Relaxed point defects in AlIn7As8 (P-42m)

Each is one defect in a periodic cell, named by the atoms that it adds and removes. Nearby atoms may have rearranged, and its site needn't be the most stable one. Unless it was free, the lattice is the bulk crystal's, which may come from another functional.

One interstitial In atom (Al4As32In29, charge +1), relaxed in r2SCAN+rVV10:
65
Lattice="-12.0543 0 0 0 -12.0543 0 -6.0272 -6.0272 12.0514" pbc="T T T"
Al -6.021 -6.048 0.011
Al -12.044 -0.018 0.02
As -1.548 -7.363 1.332
As -7.324 -1.592 1.293
As -10.595 -10.632 1.418
As -4.584 -10.631 1.409
As -7.452 -7.475 1.421
As -10.604 -4.596 1.411
As -4.577 -4.598 1.394
As -1.428 -1.45 1.424
In -8.857 -12.244 2.784
In -12.204 -8.914 2.822
In -3.019 -12.073 2.947
In -6.004 -9.049 2.949
In -9.022 -6.022 2.947
In -3.044 -5.994 2.988
In -5.977 -3.077 2.99
In -12.054 -3.041 2.951
As -10.533 -13.6 4.493
As -4.512 -13.574 4.492
As -13.584 -10.572 4.511
In -10.531 -10.581 4.511
As -7.512 -10.555 4.495
As -4.504 -7.551 4.494
As -10.524 -7.527 4.498
As -13.558 -4.526 4.503
As -7.537 -4.525 4.502
In -6.011 -12.071 6.046
In -15.065 -9.043 6.039
In -12.046 -6.029 6.043
In -5.976 -5.998 6.012
In -3.054 -3.066 6.008
In -9.022 -3.024 6.046
In -12.219 -12.25 6.205
In -8.857 -8.873 6.181
As -7.522 -13.583 7.576
As -10.524 -10.551 7.556
As -4.509 -10.541 7.57
As -13.55 -7.556 7.568
As -10.538 -4.512 7.571
As -4.506 -4.527 7.592
As -13.698 -13.715 7.696
As -7.404 -7.423 7.688
In -6.02 -15.079 9.116
In -15.117 -12.055 9.138
In -9.021 -12.064 9.095
In -12.039 -9.057 9.101
In -15.041 -6.044 9.095
In -9.032 -5.972 9.135
In -12.042 -15.13 9.152
In -5.97 -9.059 9.151
As -10.632 -13.481 10.616
As -13.468 -10.661 10.617
As -7.458 -10.616 10.634
As -10.582 -7.472 10.611
As -13.485 -16.687 10.675
As -7.443 -16.632 10.685
As -16.667 -13.501 10.673
As -16.616 -7.454 10.661
In -15.052 -15.07 12.047
In -9.08 -15.071 12.018
Al -18.075 -12.032 12.046
In -15.066 -9.103 11.992
In -9.024 -9.039 12.044
Al -11.994 -6.048 12.025

One interstitial In atom (Al4As32In29, charge +2, atomic moments summing to 0.6 μB), relaxed in r2SCAN+rVV10:
65
Lattice="-12.0543 0 0 0 -12.0543 0 -6.0272 -6.0272 12.0514" pbc="T T T"
In -9.014 -9.037 0.002
Al -6.013 -6.042 0.005
Al -12.048 -0.025 0.032
As -1.566 -7.352 1.315
As -7.319 -1.6 1.294
As -10.597 -10.624 1.447
As -4.583 -10.629 1.427
As -7.447 -7.468 1.413
As -10.609 -4.598 1.426
As -4.576 -4.597 1.398
As -1.434 -1.455 1.417
In -8.845 -12.248 2.771
In -12.219 -8.888 2.792
In -2.997 -12.074 2.945
In -6.022 -9.043 2.943
In -9.019 -6.04 2.941
In -12.056 -3.021 2.947
In -3.047 -5.992 2.995
In -5.975 -3.077 3
As -10.531 -13.559 4.501
As -4.507 -13.561 4.493
As -13.541 -10.561 4.51
In -10.533 -10.582 4.505
As -7.549 -10.554 4.5
As -10.53 -7.567 4.496
As -4.506 -7.565 4.494
As -13.542 -4.524 4.5
As -7.549 -4.529 4.502
In -15.055 -9.037 6.046
In -12.057 -6.043 6.048
In -5.978 -6.002 6.006
In -3.054 -3.069 6
In -9.015 -15.071 6.052
In -6.022 -12.083 6.052
In -12.233 -12.255 6.226
In -8.854 -8.866 6.201
As -10.53 -10.554 7.532
As -7.517 -13.591 7.581
As -4.506 -10.548 7.557
As -13.564 -7.545 7.574
As -10.533 -4.521 7.558
As -4.508 -4.527 7.585
As -13.702 -13.724 7.699
As -7.4 -7.423 7.694
In -12.033 -15.136 9.146
In -6.013 -15.085 9.12
In -15.115 -12.053 9.14
In -9.013 -12.07 9.086
In -5.961 -9.064 9.148
In -12.05 -9.043 9.089
In -15.052 -6.035 9.107
In -9.033 -5.975 9.14
As -10.63 -13.48 10.607
As -13.459 -10.657 10.61
As -7.457 -10.615 10.626
As -10.588 -7.476 10.61
As -13.483 -16.685 10.68
As -7.436 -16.637 10.687
As -16.662 -13.504 10.677
As -16.616 -7.454 10.672
In -9.088 -15.081 12.011
Al -18.071 -12.026 12.042
In -15.068 -9.112 11.996
In -9.028 -9.046 12.039
Al -11.991 -6.042 12.031

In in place of one As atom (Al4As31In29, charge -2), loosely relaxed in r2SCAN+rVV10:
64
Lattice="-12.0543 0 0 0 -12.0543 0 -6.0272 -6.0272 12.0514" pbc="T T T"
Al -12.055 -12.057 0.015
Al -6.04 -12.033 0.024
Al -12.033 -6.044 0.019
Al -6.037 -6.043 -0.001
In -9.072 -3.004 0.004
As -10.621 -10.613 1.425
As -4.587 -10.61 1.393
As -7.466 -7.463 1.422
As -1.431 -7.478 1.417
As -10.625 -4.598 1.401
As -4.59 -4.59 1.398
As -7.481 -1.43 1.413
As -1.449 -1.443 1.41
In -3.045 -12.054 2.931
In -5.982 -9.03 2.927
In -9.037 -5.991 2.938
In -3.008 -6.027 2.944
In -12.072 -3.053 2.924
In -6.031 -3.012 2.939
In -9.04 -12.05 2.983
In -12.057 -9.043 2.99
As -10.571 -13.617 4.433
As -7.483 -10.514 4.441
As -4.525 -13.574 4.484
As -13.604 -10.578 4.457
As -10.508 -7.503 4.454
As -4.497 -7.536 4.493
As -13.569 -4.529 4.498
As -7.532 -4.502 4.491
In -9.045 -15.042 6.018
In -12.084 -12.112 6.009
In -6.049 -12.058 6.023
In -15.037 -9.047 6.027
In -9 -9.028 5.995
In -12.049 -6.06 6.03
In -6.01 -6.01 6.016
In -3.047 -3.045 6.015
In -10.567 -10.53 7.52
As -7.505 -7.498 7.541
As -13.63 -13.622 7.55
As -7.532 -13.58 7.581
As -4.516 -10.539 7.558
As -13.589 -7.522 7.592
As -10.546 -4.506 7.558
As -4.526 -4.516 7.562
In -12.065 -15.054 9.101
In -6.025 -15.075 9.076
In -15.053 -12.05 9.097
In -9.039 -12.028 9.116
In -12.056 -9.035 9.142
In -6.041 -9.034 9.094
In -15.083 -6.011 9.078
In -9.043 -6.035 9.089
As -13.499 -16.652 10.641
As -7.45 -16.654 10.635
As -16.652 -13.495 10.628
As -16.653 -7.445 10.637
As -10.612 -13.51 10.667
As -13.528 -10.609 10.693
As -7.416 -10.637 10.677
As -10.641 -7.407 10.677
In -15.071 -15.066 12.046
In -9.033 -15.08 12.04
In -9.04 -9.036 12.009

In in place of one As atom (Al4As31In29, charge -1, atomic moments summing to 0.6 μB), loosely relaxed in r2SCAN+rVV10:
64
Lattice="-12.0543 0 0 0 -12.0543 0 -6.0272 -6.0272 12.0514" pbc="T T T"
Al -12.059 -12.062 0.018
Al -6.045 -12.019 0.032
Al -12.025 -6.054 0.014
Al -6.034 -6.039 0.008
As -10.621 -10.614 1.419
As -4.597 -10.595 1.408
As -7.471 -7.466 1.426
As -1.442 -7.468 1.406
As -10.619 -4.609 1.397
As -4.592 -4.592 1.41
As -7.468 -1.442 1.405
As -1.45 -1.442 1.419
In -9.042 -12.071 2.946
In -3.057 -12.063 2.929
In -5.999 -9.024 2.945
In -9.029 -5.992 2.943
In -12.085 -3.075 2.911
In -12.076 -9.046 2.954
In -3.02 -6.034 2.952
In -6.03 -3.021 2.951
As -10.54 -13.655 4.404
As -13.623 -10.553 4.442
As -7.497 -10.563 4.447
As -10.566 -7.488 4.442
As -4.526 -13.574 4.492
As -4.505 -7.546 4.509
As -13.577 -4.532 4.501
As -7.534 -4.512 4.506
In -12.035 -12.086 5.869
In -9.007 -8.997 5.882
In -9.037 -15.054 6.034
In -6.039 -12.075 6.048
In -15.043 -9.045 6.045
In -6.028 -6.036 6.027
In -3.016 -3.014 6.019
In -12.073 -6.043 6.056
As -13.557 -13.552 7.529
As -7.526 -13.594 7.591
In -10.572 -10.534 7.558
As -4.515 -10.543 7.564
As -7.557 -7.554 7.563
As -13.606 -7.512 7.604
As -10.547 -4.507 7.565
As -4.522 -4.511 7.552
In -6.014 -15.082 9.085
In -12.056 -15.045 9.1
In -15.036 -12.039 9.095
In -9.011 -12.045 9.133
In -6.038 -9.057 9.109
In -15.096 -6.001 9.094
In -9.053 -6.027 9.105
In -12.049 -8.974 9.16
As -7.447 -16.655 10.638
As -13.498 -16.639 10.636
As -16.635 -13.493 10.619
As -16.663 -7.449 10.637
As -10.612 -13.505 10.669
As -13.503 -10.602 10.679
As -7.417 -10.638 10.693
As -10.629 -7.396 10.704
In -15.071 -15.065 12.046
In -9.035 -15.08 12.039
In -15.093 -9.035 12.047
In -9.04 -9.041 12.03

As in place of one Al atom (Al7As65In56, charge +2), relaxed in r2SCAN+rVV10:
128
Lattice="0 12.0543 -12.0514 12.0543 0 -12.0514 -12.0543 0 -12.0514" pbc="T T T"
As 1.519 10.538 -31.627
In -3.007 9.049 -30.123
As 1.508 7.541 -28.588
As -1.515 10.539 -28.583
As 4.515 10.547 -28.588
In -3.01 6.043 -27.057
In 3.029 6.042 -27.067
In -6.014 9.046 -27.056
In 0.005 9.045 -27.051
In 6.015 9.027 -27.066
In 3.011 12.051 -27.051
As 1.433 4.619 -25.516
As -1.43 7.463 -25.516
As 4.597 7.459 -25.508
As -4.591 10.624 -25.517
As 1.429 10.627 -25.514
As 7.437 10.622 -25.514
In -3.045 3.045 -24.06
Al -6.026 6.027 -24.083
Al 0 6.047 -24.093
Al 6.029 6.027 -24.092
In -9.01 9.012 -24.06
In -3.008 9.046 -24.112
In 3.01 9.046 -24.118
As 1.442 1.439 -22.671
As -1.446 4.61 -22.692
As 4.584 4.585 -22.682
As -4.584 7.47 -22.696
As 1.441 7.472 -22.692
As 7.471 7.472 -22.681
As -7.442 10.607 -22.691
As -1.438 10.617 -22.692
As 4.584 10.614 -22.691
As 10.617 10.615 -22.669
In 3.011 6.039 -21.152
In -0.004 9.044 -21.156
In 6.018 9.046 -21.151
In -3.01 12.052 -21.155
In -3.04 0.072 -21.117
In -0.069 3.043 -21.119
In -3.027 6.042 -21.136
In -11.982 9.01 -21.116
In -6.011 9.026 -21.135
In -9.009 11.983 -21.117
As -1.514 1.517 -19.576
As 4.503 1.521 -19.624
As -4.514 4.516 -19.61
As 1.52 4.504 -19.625
As 7.539 4.516 -19.613
As -7.536 7.538 -19.609
As -1.507 7.542 -19.616
As 4.514 7.542 -19.611
As 10.535 7.552 -19.624
As -4.512 10.547 -19.616
As 1.517 10.539 -19.625
As 7.553 10.536 -19.624
In -6.024 0.008 -18.08
In -9.024 3.03 -18.094
In -3.028 3.032 -18.057
In 3.006 3.008 -18.072
In -12.048 6.029 -18.08
In -6.025 6.028 -18.074
In -0.004 6.027 -18.079
In 6.027 6.029 -18.08
In -9.022 9.024 -18.056
In -3.028 9.027 -18.094
In 3.009 9.048 -18.086
In -6.028 12.048 -18.08
In 0.002 0 -18.045
As -1.513 10.542 -16.575
As -4.512 1.509 -16.537
As 1.518 1.516 -16.531
As 7.544 1.525 -16.538
As -7.538 4.515 -16.541
As -1.506 4.515 -16.536
As 4.511 4.514 -16.549
As 10.531 4.511 -16.538
As -4.512 7.54 -16.54
As 1.523 7.547 -16.536
As 7.542 7.544 -16.549
As 4.511 10.533 -16.536
In -3.008 0.006 -15
In -9.005 0.071 -15.04
In -11.988 3.047 -15.042
In -6.012 3.028 -15.015
In -0.003 3.01 -15
In 6.013 3.011 -15.006
In -3.024 6.016 -15.014
In 3.01 6.017 -15.005
In -0.066 9.011 -15.039
In -3.047 11.989 -15.041
As -7.434 1.434 -13.461
As -1.426 1.428 -13.461
As 4.594 1.431 -13.464
As 10.615 1.44 -13.49
As -4.594 4.597 -13.458
As 1.432 4.593 -13.465
As 7.456 4.599 -13.48
As -1.43 7.438 -13.46
As 4.599 7.457 -13.478
As 1.441 10.618 -13.488
In -9.013 3.043 -12.118
In -3.008 3.01 -12.067
In 3.01 3.01 -12.06
In -3.04 9.014 -12.116
Al -6.005 -0.001 -12.04
Al 0.002 0 -12.039
Al 6.009 0.001 -12.04
Al 0.003 6.007 -12.04
As -4.582 1.442 -10.639
As 1.439 1.44 -10.641
As 7.445 1.447 -10.64
As -1.44 4.584 -10.639
As 4.586 4.585 -10.644
As 1.449 7.445 -10.639
In 3.012 0.005 -9.104
In -6.019 3.011 -9.102
In 0.004 3.012 -9.104
In 6.014 3.029 -9.084
In -3.01 6.019 -9.101
In 3.03 6.013 -9.083
As -1.517 1.518 -7.572
As 4.514 1.509 -7.564
As 1.509 4.514 -7.564
In 0.001 0.001 -6.063
In -3.011 3.012 -6.037
As 1.515 1.515 -4.524
As 0.001 0.001 -0.001

One interstitial Al atom (Al9As64In56, charge +3), relaxed in r2SCAN+rVV10:
129
Lattice="0 12.0543 -12.0514 12.0543 0 -12.0514 -12.0543 0 -12.0514" pbc="T T T"
As 1.467 10.504 -31.612
In 3.015 9.038 -30.088
In 6.035 12.046 -30.082
As 1.493 7.544 -28.589
As -1.525 10.532 -28.585
As 4.508 10.543 -28.574
In -0.033 3.025 -27.065
In -3.015 6.029 -27.058
In 3.013 6.068 -27.059
In -5.999 9.03 -27.064
In -0.002 9.05 -27.047
In 6.022 9.042 -27.048
As 1.387 4.637 -25.554
As -1.433 7.456 -25.521
As 4.594 7.464 -25.507
As -4.581 10.608 -25.522
As 1.427 10.624 -25.511
As 7.445 10.627 -25.512
In 3.016 3.208 -24.118
Al -0.006 6.057 -24.083
Al 6.033 6.052 -24.094
In -2.985 9.045 -24.112
In 9.014 9.047 -24.116
In 3.013 9.053 -24.113
Al -9.042 12.053 -24.117
Al -5.925 12.051 -24.085
As 1.486 1.411 -22.706
As -1.449 4.588 -22.715
As -4.581 7.466 -22.714
As 1.441 7.477 -22.692
As 7.471 7.467 -22.687
As -7.516 10.642 -22.705
As -1.431 10.615 -22.689
As 4.586 10.614 -22.69
As 10.592 10.604 -22.678
As 4.622 4.624 -22.648
In 0.003 9.043 -21.151
In 6.028 9.046 -21.159
In -2.993 12.051 -21.152
In -0.074 3.108 -21.059
In -3.015 6.027 -21.132
In 3.009 6.065 -21.142
In -5.958 8.945 -21.059
In 3.012 0.001 -20.932
As -1.514 1.488 -19.608
As 4.558 1.55 -19.56
As -4.519 4.507 -19.613
As 1.546 4.526 -19.597
As 7.545 4.52 -19.609
As -7.576 7.527 -19.595
As -1.511 7.546 -19.612
As 4.533 7.541 -19.616
As 10.533 7.536 -19.609
As 1.515 10.545 -19.623
As 7.548 10.531 -19.619
As -4.516 10.565 -19.608
In -3.015 3.019 -18.074
In 9.037 3.015 -18.079
In -6.014 6.028 -18.074
In -0.015 6.026 -18.074
In 6.029 6.025 -18.078
In 12.049 6.03 -18.078
In -3.015 9.035 -18.074
In 3.013 9.037 -18.118
In 9.04 9.04 -18.079
In -0.011 12.052 -18.118
In -0.01 0.008 -18.03
In 3.009 3.017 -18.036
As -7.583 4.531 -16.557
As 10.529 4.522 -16.551
As 1.553 7.524 -16.557
As 7.548 7.534 -16.55
As 4.559 10.498 -16.584
As -4.512 1.483 -16.542
As 1.516 1.511 -16.522
As 7.549 1.522 -16.534
As -1.514 4.509 -16.534
As 4.531 4.51 -16.538
As -4.516 7.545 -16.534
As -1.518 10.571 -16.542
In -5.958 3.11 -15.106
In -0.074 8.943 -15.107
In -2.993 0.001 -14.993
In 3.012 0.001 -14.985
In 9.017 0 -14.993
In 0.001 3.012 -14.997
In 6.025 3.004 -14.995
In -3.015 6.027 -15.008
In 3.012 5.988 -15.008
As -1.419 1.426 -13.459
As 4.598 1.429 -13.459
As 10.607 1.446 -13.471
As 1.431 4.589 -13.457
As 7.458 4.598 -13.472
As 4.638 7.416 -13.5
As -7.494 1.405 -13.442
As -4.595 4.591 -13.441
As -1.434 7.461 -13.44
As 1.465 10.648 -13.444
In -2.99 3.006 -12.064
In 3.012 3 -12.062
In 9.009 3.009 -12.061
In 3.007 8.845 -12.067
Al 0.009 -0.001 -12.036
Al 6.017 -0.001 -12.036
Al 11.95 0.001 -12.035
Al -0.007 6.001 -12.043
Al 6.032 5.995 -12.031
As 1.438 1.441 -10.639
As 7.455 1.44 -10.638
As -4.569 1.45 -10.626
As -1.447 4.588 -10.636
As 4.583 4.577 -10.641
As 1.401 7.43 -10.596
In 3.012 0.001 -9.112
In 9.017 0.005 -9.101
In -6.003 3.017 -9.088
In -0.005 3.008 -9.108
In 6.02 3.01 -9.099
In -3.015 6.028 -9.097
In 3.015 5.99 -9.09
In -0.029 9.038 -9.088
As -1.524 1.523 -7.568
As 4.508 1.509 -7.571
As 1.49 4.514 -7.565
In 6.035 0.003 -6.066
In 3.01 3.019 -6.067
As 1.465 1.558 -4.533
In 3.012 0.002 -3.169

As in place of one In atom (Al8As65In55, charge +2), relaxed in r2SCAN+rVV10:
128
Lattice="0 12.0543 -12.0514 12.0543 0 -12.0514 -12.0543 0 -12.0514" pbc="T T T"
As 1.516 10.513 -31.668
In 0.066 12.046 -30.125
As 1.508 7.535 -28.594
As 4.516 10.535 -28.59
As -1.512 10.557 -28.613
In -0.002 3.012 -27.089
In -3.01 6.025 -27.066
In 3.028 6.037 -27.07
In -6.029 9.039 -27.058
In 0.003 9.031 -27.053
In 6.028 9.037 -27.055
In 9.028 12.042 -27.069
In 3.025 12.034 -27.041
As 1.432 4.591 -25.542
As -1.431 7.422 -25.485
As 4.6 7.453 -25.515
As -4.599 10.625 -25.52
As 1.423 10.618 -25.511
As 7.456 10.621 -25.516
In 3.034 3.072 -24.129
Al 0.065 6.014 -24.084
In -3.008 9.046 -24.117
In 3.026 9.047 -24.125
Al 6.014 12.037 -24.099
As 4.621 4.583 -22.689
As -4.571 7.454 -22.698
As 1.44 7.486 -22.688
As 7.469 7.466 -22.683
As -7.483 10.625 -22.697
As -1.442 10.617 -22.694
As 4.584 10.61 -22.682
As 10.614 10.59 -22.689
As 1.395 1.515 -22.614
As -1.395 4.508 -22.616
As 0 3.011 -21.158
In 3.019 6.025 -21.208
In 9.034 12.051 -21.21
In -3.03 6.036 -21.088
In -6.027 9.039 -21.14
In 6.026 9.037 -21.143
In 0.001 9.064 -21.149
In -9.022 12.043 -21.087
As -1.438 1.59 -19.694
As 1.441 4.428 -19.693
As 4.55 1.508 -19.61
As -4.546 4.514 -19.613
As 7.548 4.516 -19.61
As -7.543 7.536 -19.617
As 4.49 7.514 -19.609
As 10.539 7.534 -19.61
As -1.513 7.562 -19.615
As -4.509 10.54 -19.617
As 1.515 10.544 -19.611
As 7.562 10.563 -19.61
In 3.016 2.942 -18.075
In -3.015 3.077 -18.079
In -6.042 6.038 -18.062
In -0.064 6.025 -18.073
In 6.032 6.021 -18.081
In -9.029 9.026 -18.064
In 3.007 9.041 -18.081
In 9.044 9.037 -18.081
In -3.023 9.05 -18.064
In -6.008 12.036 -18.06
As -4.485 1.507 -16.57
As 4.485 4.516 -16.568
As 10.537 4.517 -16.55
As 1.511 7.518 -16.561
As 1.513 1.508 -16.511
As 7.543 1.519 -16.542
As -7.542 4.504 -16.543
As -1.512 4.509 -16.512
As -4.513 7.54 -16.539
As 7.539 7.543 -16.543
As -1.507 10.543 -16.542
As 4.513 10.536 -16.543
In -9.046 0.001 -15.014
In -3.007 0.002 -15.003
In -6.018 3.014 -15.014
In 0 3.009 -14.974
In 6.016 3.007 -15.012
In -3.023 6.04 -14.992
In 3.006 6.022 -15.002
In -0.003 9.046 -15.001
As -7.468 1.424 -13.458
As -1.431 1.422 -13.456
As 4.594 1.43 -13.461
As 10.623 1.433 -13.488
As -4.592 4.59 -13.463
As 1.432 4.598 -13.457
As 7.468 4.599 -13.459
As -1.422 7.456 -13.46
As 4.598 7.453 -13.467
As 1.431 10.656 -13.434
In -3.008 3.014 -12.059
In 3.008 3.007 -12.059
In 9.018 2.952 -12.076
In -3.026 9.027 -12.075
In 3.006 9.033 -12.065
Al -6.023 0.004 -12.037
Al 0.004 -0.001 -12.035
Al 11.99 0.008 -12.032
Al -6.011 6.035 -12.049
Al -0.002 6.02 -12.035
Al 6.023 6.019 -12.037
As -4.579 1.435 -10.642
As 1.438 1.439 -10.637
As 7.433 1.439 -10.637
As -1.439 4.584 -10.637
As 4.579 4.589 -10.642
As 1.442 7.46 -10.643
In -3.008 0.002 -9.095
In 3.008 0.001 -9.1
In -5.994 3.01 -9.096
In 0 3.011 -9.098
In 5.993 3.013 -9.096
In -3.008 6.023 -9.101
In 3.008 6.023 -9.095
In -0.002 9.012 -9.099
As -1.512 1.513 -7.564
As 4.505 1.508 -7.557
As 1.511 4.511 -7.565
In -0.003 0.002 -6.033
In 6.021 0.001 -6.03
In -3.01 3.009 -6.032
In 3.008 3.016 -6.031
In 0.003 6.021 -6.033
As 1.515 1.509 -4.498
